Relaxed structures: Fm-3m K2Te(110) on Pm-3m PbTiO3(100)

2 cells of K2Te(110) on 6 of PbTiO3(100), with [001] along [010]; the film is strained by +2.5% and −3.3% in the plane and +0.3% along its normal. The learned potential PET-MAD placed the film on the substrate, for up to three pairs of terminations. DFT then relaxed up to 6 Å on each side of the interface, with the rest of the substrate held and the rest of the film rigid, and the same atoms of each slab alone.

The interface (28 K, 90 O, 30 Pb, 14 Te and 30 Ti atoms), relaxed in r2SCAN+rVV10:
192
Lattice="7.8592 0 0 0 11.7887 0 0 0 50.4" pbc="T T F"
Pb 0.438 0.048 6.54
Pb 4.368 0.048 6.54
O 1.829 1.958 6.525
O 5.758 1.958 6.525
Pb 0.438 3.977 6.54
Pb 4.368 3.977 6.54
O 1.829 5.888 6.525
O 5.758 5.888 6.525
Pb 0.438 7.907 6.54
Pb 4.368 7.907 6.54
O 1.829 9.817 6.525
O 5.758 9.817 6.525
O 3.89 1.934 8.447
O 7.82 1.934 8.447
Ti 2.093 1.986 8.399
Ti 6.023 1.986 8.399
O 1.842 3.921 8.408
O 5.772 3.921 8.408
Ti 2.093 5.916 8.399
O 3.89 5.864 8.447
Ti 6.023 5.916 8.399
O 7.82 5.864 8.447
O 1.842 7.851 8.408
O 5.772 7.851 8.408
Ti 2.093 9.846 8.399
O 3.89 9.793 8.447
Ti 6.023 9.846 8.399
O 7.82 9.793 8.447
O 1.842 11.78 8.408
O 5.772 11.78 8.408
O 1.879 1.951 10.422
O 5.808 1.951 10.422
O 1.879 5.88 10.422
O 5.808 5.88 10.422
O 1.879 9.81 10.422
O 5.808 9.81 10.422
Pb 0.21 0.032 10.454
Pb 4.139 0.032 10.454
Pb 0.21 3.962 10.454
Pb 4.139 3.962 10.454
Pb 0.21 7.891 10.454
Pb 4.139 7.891 10.454
O 1.965 0 12.382
O 5.894 0 12.382
O 0 1.965 12.382
Ti 1.965 1.965 12.382
O 3.93 1.965 12.382
Ti 5.894 1.965 12.382
O 1.965 3.93 12.382
O 5.894 3.93 12.382
O 0 5.894 12.382
Ti 1.965 5.894 12.382
O 3.93 5.894 12.382
Ti 5.894 5.894 12.382
O 1.965 7.859 12.382
O 5.894 7.859 12.382
O 0 9.824 12.382
Ti 1.965 9.824 12.382
O 3.93 9.824 12.382
Ti 5.894 9.824 12.382
Pb 0 0 14.347
Pb 3.93 0 14.347
O 1.965 1.965 14.347
O 5.894 1.965 14.347
Pb 0 3.93 14.347
Pb 3.93 3.93 14.347
O 1.965 5.894 14.347
O 5.894 5.894 14.347
Pb 0 7.859 14.347
Pb 3.93 7.859 14.347
O 1.965 9.824 14.347
O 5.894 9.824 14.347
O 1.965 0 16.312
O 5.894 0 16.312
O 0 1.965 16.312
Ti 1.965 1.965 16.312
O 3.93 1.965 16.312
Ti 5.894 1.965 16.312
O 1.965 3.93 16.312
O 5.894 3.93 16.312
O 0 5.894 16.312
Ti 1.965 5.894 16.312
O 3.93 5.894 16.312
Ti 5.894 5.894 16.312
O 1.965 7.859 16.312
O 5.894 7.859 16.312
O 0 9.824 16.312
Ti 1.965 9.824 16.312
O 3.93 9.824 16.312
Ti 5.894 9.824 16.312
Pb 0 0 18.277
Pb 3.93 0 18.277
O 1.965 1.965 18.277
O 5.894 1.965 18.277
Pb 0 3.93 18.277
Pb 3.93 3.93 18.277
O 1.965 5.894 18.277
O 5.894 5.894 18.277
Pb 0 7.859 18.277
Pb 3.93 7.859 18.277
O 1.965 9.824 18.277
O 5.894 9.824 18.277
O 5.919 0.048 20.205
Ti 1.942 1.916 20.179
Ti 5.871 1.888 20.18
O 3.946 2.048 20.227
O 0.02 2.054 20.238
O 2.005 3.984 20.227
O 5.929 3.973 20.233
Ti 5.839 5.869 20.209
O 2.004 7.849 20.203
O 5.92 7.857 20.191
Ti 5.851 9.706 20.193
O 0.019 9.862 20.2
O 3.96 9.874 20.189
O 1.987 0.062 20.297
O 0.023 5.893 20.275
Ti 1.896 5.893 20.263
O 3.964 5.885 20.274
Ti 1.914 9.719 20.274
Pb 0.006 3.873 22.13
Pb 3.849 3.919 22.082
O 5.898 2.09 22.194
O 1.981 2.228 22.176
O 2.006 9.779 22.178
O 5.904 9.805 22.182
Pb 3.86 11.605 22.215
O 5.908 5.821 22.318
O 1.996 5.895 22.338
Pb 0.022 11.63 22.261
Pb 0.07 7.737 22.649
Pb 3.72 7.726 22.589
O 1.958 0.059 23.703
Ti 2.039 1.88 23.962
Ti 5.952 1.861 23.966
Ti 5.833 9.811 23.979
O 5.894 0.031 24.149
Ti 5.834 5.713 24.122
O 0.005 9.897 24.114
O 3.957 9.883 24.137
O 3.89 1.969 24.193
O 7.839 1.971 24.157
O 0.002 5.948 24.324
O 3.967 5.956 24.338
O 1.964 8.026 24.327
Ti 1.907 9.908 24.273
O 1.936 3.882 24.445
Ti 1.894 5.665 24.422
O 5.935 7.968 24.41
O 5.893 3.926 24.537
K 3.995 8.238 26.447
K 7.839 3.187 26.528
K 3.996 3.287 26.49
K 7.76 8.263 26.492
Te 1.956 11.132 26.781
Te 1.948 5.791 27.241
Te 5.879 2.674 29.494
Te 5.87 8.55 29.549
K 3.96 11.479 29.516
K 7.793 11.472 29.521
K 4.038 5.637 29.807
K 7.71 5.639 29.805
K 3.895 2.666 32.468
K 7.853 2.668 32.467
Te 1.944 5.615 32.468
K 3.895 8.56 32.468
K 7.853 8.562 32.467
Te 1.944 11.509 32.468
Te 5.874 2.667 35.352
K 3.924 5.615 35.351
K 7.824 5.613 35.352
Te 5.874 8.562 35.352
K 3.924 11.51 35.351
K 7.824 11.508 35.352
K 3.895 2.666 38.236
K 7.853 2.668 38.235
Te 1.944 5.615 38.236
K 3.895 8.56 38.236
K 7.853 8.562 38.235
Te 1.944 11.509 38.236
K 3.933 5.619 41.077
K 7.812 5.617 41.072
K 3.933 11.513 41.077
K 7.812 11.511 41.072
Te 5.867 2.672 41.153
Te 5.867 8.566 41.153
K 0.124 2.68 43.903
K 3.738 2.673 43.894
Te 1.934 5.623 43.873
K 0.124 8.574 43.903
K 3.738 8.567 43.894
Te 1.934 11.517 43.873

The strained slab of Fm-3m K2Te(110) alone (28 K and 14 Te atoms), relaxed in r2SCAN+rVV10:
42
Lattice="7.8592 0 0 0 11.7887 0 0 0 30.24" pbc="T T F"
K 0.093 2.618 6.572
K 3.709 2.611 6.573
Te 1.901 5.564 6.598
K 0.091 8.514 6.571
K 3.708 8.507 6.573
Te 1.9 11.457 6.599
Te 5.835 2.612 9.318
Te 5.832 8.509 9.319
K 3.901 5.557 9.393
K 7.775 5.556 9.395
K 7.775 11.449 9.397
K 3.897 11.452 9.395
K 3.858 2.605 12.234
K 7.816 2.607 12.233
Te 1.908 5.554 12.234
K 3.858 8.499 12.234
K 7.816 8.501 12.233
Te 1.908 11.448 12.234
Te 5.837 2.606 15.118
K 3.887 5.554 15.117
K 7.787 5.552 15.118
Te 5.837 8.501 15.118
K 3.887 11.449 15.117
K 7.787 11.447 15.118
K 3.858 2.605 18.002
K 7.816 2.607 18.001
Te 1.908 5.554 18.002
K 3.858 8.499 18.002
K 7.816 8.501 18.001
Te 1.908 11.448 18.002
K 3.896 5.558 20.843
K 7.775 5.556 20.838
K 7.775 11.45 20.838
K 3.896 11.452 20.843
Te 5.831 2.611 20.919
Te 5.831 8.505 20.919
Te 1.897 5.562 23.639
Te 1.897 11.456 23.639
K 0.088 2.619 23.669
K 3.701 2.612 23.66
K 0.088 8.513 23.669
K 3.701 8.506 23.66

The interface (28 K, 90 O, 30 Pb, 14 Te and 30 Ti atoms), relaxed in r2SCAN+rVV10:
192
Lattice="7.8592 0 0 0 11.7887 0 0 0 51.2" pbc="T T F"
O 0.057 2.022 6.747
O 3.987 2.022 6.747
O 0.057 5.951 6.747
O 3.987 5.951 6.747
O 0.057 9.881 6.747
O 3.987 9.881 6.747
O 2.028 0.051 6.752
O 5.957 0.051 6.752
O 2.028 3.98 6.752
O 5.957 3.98 6.752
O 2.028 7.91 6.752
O 5.957 7.91 6.752
Ti 1.885 1.895 6.892
Ti 5.815 1.895 6.892
Ti 1.885 5.824 6.892
Ti 5.815 5.824 6.892
Ti 1.885 9.754 6.892
Ti 5.815 9.754 6.892
Pb 3.807 3.828 8.583
Pb 7.737 3.828 8.583
Pb 3.807 7.758 8.583
Pb 7.737 7.758 8.583
Pb 3.807 11.688 8.583
Pb 7.737 11.688 8.583
O 2.018 2.011 8.716
O 5.947 2.011 8.716
O 2.018 5.941 8.716
O 5.947 5.941 8.716
O 2.018 9.871 8.716
O 5.947 9.871 8.716
O 2.021 0.035 10.716
O 5.951 0.035 10.716
Ti 1.895 1.903 10.737
Ti 5.824 1.903 10.737
O 0.043 2.012 10.715
O 3.972 2.012 10.715
O 2.021 3.965 10.716
O 5.951 3.965 10.716
Ti 1.895 5.833 10.737
Ti 5.824 5.833 10.737
O 0.043 5.941 10.715
O 3.972 5.941 10.715
O 2.021 7.894 10.716
O 5.951 7.894 10.716
Ti 1.895 9.762 10.737
Ti 5.824 9.762 10.737
O 0.043 9.871 10.715
O 3.972 9.871 10.715
Pb 0 0 12.657
Pb 3.93 0 12.657
O 1.965 1.965 12.657
O 5.894 1.965 12.657
Pb 0 3.93 12.657
Pb 3.93 3.93 12.657
O 1.965 5.894 12.657
O 5.894 5.894 12.657
Pb 0 7.859 12.657
Pb 3.93 7.859 12.657
O 1.965 9.824 12.657
O 5.894 9.824 12.657
O 1.965 0 14.622
O 5.894 0 14.622
O 0 1.965 14.622
Ti 1.965 1.965 14.622
O 3.93 1.965 14.622
Ti 5.894 1.965 14.622
O 1.965 3.93 14.622
O 5.894 3.93 14.622
O 0 5.894 14.622
Ti 1.965 5.894 14.622
O 3.93 5.894 14.622
Ti 5.894 5.894 14.622
O 1.965 7.859 14.622
O 5.894 7.859 14.622
O 0 9.824 14.622
Ti 1.965 9.824 14.622
O 3.93 9.824 14.622
Ti 5.894 9.824 14.622
Pb 0 0 16.587
Pb 3.93 0 16.587
O 1.965 1.965 16.587
O 5.894 1.965 16.587
Pb 0 3.93 16.587
Pb 3.93 3.93 16.587
O 1.965 5.894 16.587
O 5.894 5.894 16.587
Pb 0 7.859 16.587
Pb 3.93 7.859 16.587
O 1.965 9.824 16.587
O 5.894 9.824 16.587
O 1.965 0 18.551
O 5.894 0 18.551
O 0 1.965 18.551
Ti 1.965 1.965 18.551
O 3.93 1.965 18.551
Ti 5.894 1.965 18.551
O 1.965 3.93 18.551
O 5.894 3.93 18.551
O 0 5.894 18.551
Ti 1.965 5.894 18.551
O 3.93 5.894 18.551
Ti 5.894 5.894 18.551
O 1.965 7.859 18.551
O 5.894 7.859 18.551
O 0 9.824 18.551
Ti 1.965 9.824 18.551
O 3.93 9.824 18.551
Ti 5.894 9.824 18.551
Pb 4.043 8.018 20.437
Pb 0.152 0.149 20.512
Pb 4.046 0.178 20.523
O 1.915 1.944 20.511
O 5.835 1.925 20.527
Pb 0.156 3.973 20.456
Pb 4.022 3.96 20.454
O 1.946 5.818 20.51
O 5.801 5.832 20.505
Pb 0.124 8.021 20.463
O 1.937 9.758 20.505
O 5.82 9.766 20.52
O 7.834 5.706 22.392
Ti 6.02 5.928 22.418
O 7.834 9.753 22.43
O 1.899 11.739 22.444
O 3.885 1.751 22.524
O 7.842 2.021 22.502
O 5.597 3.901 22.476
Ti 2.019 5.946 22.497
O 1.805 7.835 22.477
O 5.881 7.8 22.509
Ti 2.029 9.917 22.522
Ti 6.011 2.044 22.6
Ti 2.006 2.062 22.648
O 2.142 3.9 22.556
O 3.904 5.988 22.648
O 3.902 9.662 22.567
Ti 5.999 9.926 22.558
O 5.829 11.78 22.564
Pb 4.225 7.969 24.18
Pb 4.13 0.303 24.346
Pb 4.167 4.22 24.271
Pb 0.231 8.025 24.262
O 5.952 5.752 24.377
O 1.734 5.936 24.356
O 5.895 9.661 24.422
O 1.792 9.796 24.438
O 1.999 1.742 24.49
O 5.719 2.007 24.472
Pb 0.315 0.019 24.588
Pb 0.047 4.514 24.747
K 2.13 2.705 27.102
K 6.116 2.635 27.164
K 2.154 8.83 27.156
K 6.128 8.879 27.156
Te 0.152 5.811 27.547
Te 0.264 11.661 27.687
Te 4.141 2.784 30.1
Te 4.148 8.701 30.111
K 2.234 5.736 30.202
K 6.02 5.738 30.246
K 2.298 11.641 30.337
K 6.04 11.639 30.314
K 2.172 2.792 33.073
K 6.131 2.794 33.072
Te 0.222 5.74 33.073
K 2.172 8.686 33.073
K 6.131 8.688 33.072
Te 0.222 11.635 33.073
Te 4.152 2.793 35.957
K 2.201 5.741 35.956
K 6.102 5.739 35.957
Te 4.152 8.688 35.957
K 2.201 11.636 35.956
K 6.102 11.634 35.957
K 2.172 2.792 38.841
K 6.131 2.794 38.84
Te 0.222 5.74 38.841
K 2.172 8.686 38.841
K 6.131 8.688 38.84
Te 0.222 11.635 38.841
K 2.21 5.745 41.682
K 6.089 5.743 41.677
K 2.21 11.639 41.682
K 6.089 11.637 41.677
Te 4.145 2.798 41.757
Te 4.145 8.692 41.757
K 2.015 2.799 44.498
K 6.261 2.805 44.508
Te 0.212 5.749 44.478
K 2.015 8.693 44.498
K 6.261 8.7 44.508
Te 0.212 11.643 44.478
